Relaxed crystal structures

N2O3 (P212121), relaxed in HSE06+D3:
{"group": "P2_12_12_1", "cell": {"a": 5.136, "b": 6.554, "c": 8.991}, "sites": [["N", "4a", 0.1035, -0.0049, 0.3478], ["N", "4a", 0.0894, 0.8603, 0.8713], ["O", "4a", 0.0249, 0.4048, 0.5177], ["O", "4a", 0.0328, 0.7378, 0.7782], ["O", "4a", 0.0912, 0.8899, 0.4451]]}

NaCa2NTe (Imma), relaxed in HSE06+D3:
{"group": "Imma", "cell": {"a": 6.738, "b": 9.397, "c": 6.683}, "sites": [["Na", "4c", 0.25, 0.25, 0.25], ["Ca", "4a", 0, 0, 0], ["Ca", "4d", 0.25, 0.25, 0.75], ["N", "4e", 0, 0.25, 0.9801], ["Te", "4b", 0, 0, 0.5]]}

Rb2BaOTe (P212121), relaxed in HSE06+D3:
{"group": "P2_12_12_1", "cell": {"a": 7.591, "b": 10.837, "c": 7.585}, "sites": [["Te", "4a", 0.0109, 0.2399, 0.244], ["O", "4a", 0.047, 0.0014, 0.7491], ["Rb", "4a", 0.5025, 0.2486, 0.2747], ["Ba", "4a", 0.2766, 0.026, 0.9745], ["Rb", "4a", 0.7352, 0.9991, 0.5013]]}

K2BaOTe (Imma), relaxed in HSE06+D3:
{"group": "Imma", "cell": {"a": 7.476, "b": 10.327, "c": 7.363}, "sites": [["K", "4a", 0, 0, 0], ["K", "4c", 0.25, 0.25, 0.25], ["Ba", "4d", 0.25, 0.25, 0.75], ["O", "4e", 0, 0.25, 0.9717], ["Te", "4b", 0, 0, 0.5]]}

CsKBaO2 (P212121), relaxed in HSE06+D3:
{"group": "P2_12_12_1", "cell": {"a": 6.875, "b": 6.615, "c": 10.739}, "sites": [["Cs", "4a", 0.3291, 0.6757, 0.9935], ["K", "4a", 0.9673, 0.282, 0.1777], ["Ba", "4a", 0.0289, 0.7774, 0.6422], ["O", "4a", 0.2054, 0.0926, -0.0013], ["O", "4a", 0.2185, 0.5076, 0.7512]]}

Rb2BaO2 (P212121), relaxed in HSE06+D3:
{"group": "P2_12_12_1", "cell": {"a": 6.901, "b": 6.63, "c": 10.131}, "sites": [["Rb", "4a", 0.3181, 0.6691, 0.9946], ["Rb", "4a", 0.9183, 0.3738, 0.2146], ["Ba", "4a", 0.0407, 0.7685, 0.6306], ["O", "4a", 0.179, 0.0577, 1.0198], ["O", "4a", 0.2046, 0.4935, 0.7538]]}

NdTiO2N (P212121), relaxed in HSE06+D3:
{"group": "P2_12_12_1", "cell": {"a": 5.549, "b": 7.638, "c": 5.492}, "sites": [["Nd", "4a", 0.0385, 0.2415, 0.241], ["Ti", "4a", -0.0185, -0.0008, 0.7609], ["O", "4a", 0.4802, 0.2479, 0.3316], ["O", "4a", 0.2827, 0.0472, 0.9528], ["N", "4a", 0.7231, 0.961, 0.5186]]}

NaNbO3 (P212121), relaxed in HSE06+D3:
{"group": "P2_12_12_1", "cell": {"a": 5.469, "b": 7.712, "c": 5.402}, "sites": [["Na", "4a", 0.0289, 0.2496, 0.2462], ["Nb", "4a", 0.0027, 0.0133, 0.7629], ["O", "4a", 0.4843, 0.2491, 0.3233], ["O", "4a", 0.2914, 0.0377, 0.956], ["O", "4a", 0.7117, 0.9622, 0.537]]}

In2O3 (Pnma), relaxed in r2SCAN:
{"group": "Pnma", "cell": {"a": 5.562, "b": 8.288, "c": 5.391}, "sites": [["In", "4a", 0, 0, 0], ["In", "4c", 0.0549, 0.25, 0.4785], ["O", "4c", 0.4059, 0.25, 0.6474], ["O", "8d", 0.1876, 0.5831, 0.6848]]}

NaNbO3 (R3c), relaxed in HSE06+D3:
{"group": "R3c", "cell": {"a": 5.427, "c": 13.592}, "sites": [["Na", "6a", 0, 0, 0.2723], ["Nb", "6a", 0, 0, 0.0134], ["O", "18b", 0.0974, 0.3369, 0.0812]]}

NaNbO3 (Pbcm), relaxed in HSE06+D3:
{"group": "Pbcm", "cell": {"a": 5.436, "b": 5.509, "c": 15.299}, "sites": [["Na", "4c", 0.2574, 0.75, 0], ["Na", "4d", 0.2596, 0.7948, 0.25], ["Nb", "8e", 0.244, 0.2747, 0.1252], ["O", "4c", 0.3188, 0.25, 0], ["O", "4d", 0.1788, 0.2248, 0.25], ["O", "8e", 0.5423, 0.0352, 0.1433], ["O", "8e", 0.9579, 0.4552, 0.1075]]}

NaNbO3 (R-3), relaxed in HSE06+D3:
{"group": "R-3", "cell": {"a": 5.287, "c": 15.277}, "sites": [["Na", "6c", 0, 0, 0.3586], ["Nb", "6c", 0, 0, 0.1484], ["O", "18f", 0.3219, 0.0512, 0.2393]]}

RbK2AuO (I212121), relaxed in r2SCAN:
{"group": "I2_12_12_1", "cell": {"a": 7.588, "b": 7.618, "c": 10.402}, "sites": [["Rb", "4c", 0, 0.25, 0.2378], ["K", "4b", 0.25, 0.9753, 0], ["K", "4c", 0, 0.25, 0.7605], ["Au", "4b", 0.25, 0.5056, 0], ["O", "4a", 0.263, 0, 0.25]]}

SrTaO2N (P212121), relaxed in HSE06+D3:
{"group": "P2_12_12_1", "cell": {"a": 5.684, "b": 7.891, "c": 5.682}, "sites": [["Sr", "4a", 0.008, 0.246, 0.248], ["Ta", "4a", -0.0165, 0.0011, 0.7588], ["O", "4a", 0.4963, 0.2494, 0.304], ["O", "4a", 0.2613, 0.0295, 0.9802], ["N", "4a", 0.7447, 0.9742, 0.5017]]}

CdTiO3 (Pnma), relaxed in HSE06+D3:
{"group": "Pnma", "cell": {"a": 5.372, "b": 7.549, "c": 5.255}, "sites": [["Cd", "4c", 0.0398, 0.25, 0.4907], ["Ti", "4a", 0, 0, 0], ["O", "4c", 0.472, 0.25, 0.5908], ["O", "8d", 0.2038, 0.5474, 0.7012]]}

K2BaTe2 (P212121), relaxed in rev-vdW-DF2:
{"group": "P2_12_12_1", "cell": {"a": 8.947, "b": 8.711, "c": 12.074}, "sites": [["K", "4a", 0.3431, 0.6672, 0.9998], ["K", "4a", 0.9106, 0.3734, 0.2218], ["Ba", "4a", 0.0423, 0.7678, 0.6345], ["Te", "4a", 0.188, 0.0265, 0.0088], ["Te", "4a", 0.234, 0.4848, 0.7586]]}

NaWO2N (P212121), relaxed in HSE06+D3:
{"group": "P2_12_12_1", "cell": {"a": 5.469, "b": 7.546, "c": 5.487}, "sites": [["Na", "4a", 0.0247, 0.2457, 0.2557], ["W", "4a", -0.0083, 0.0079, 0.7931], ["O", "4a", 0.4886, 0.2492, 0.3127], ["O", "4a", 0.2852, 0.0345, 0.9553], ["N", "4a", 0.7203, 0.971, 0.5302]]}
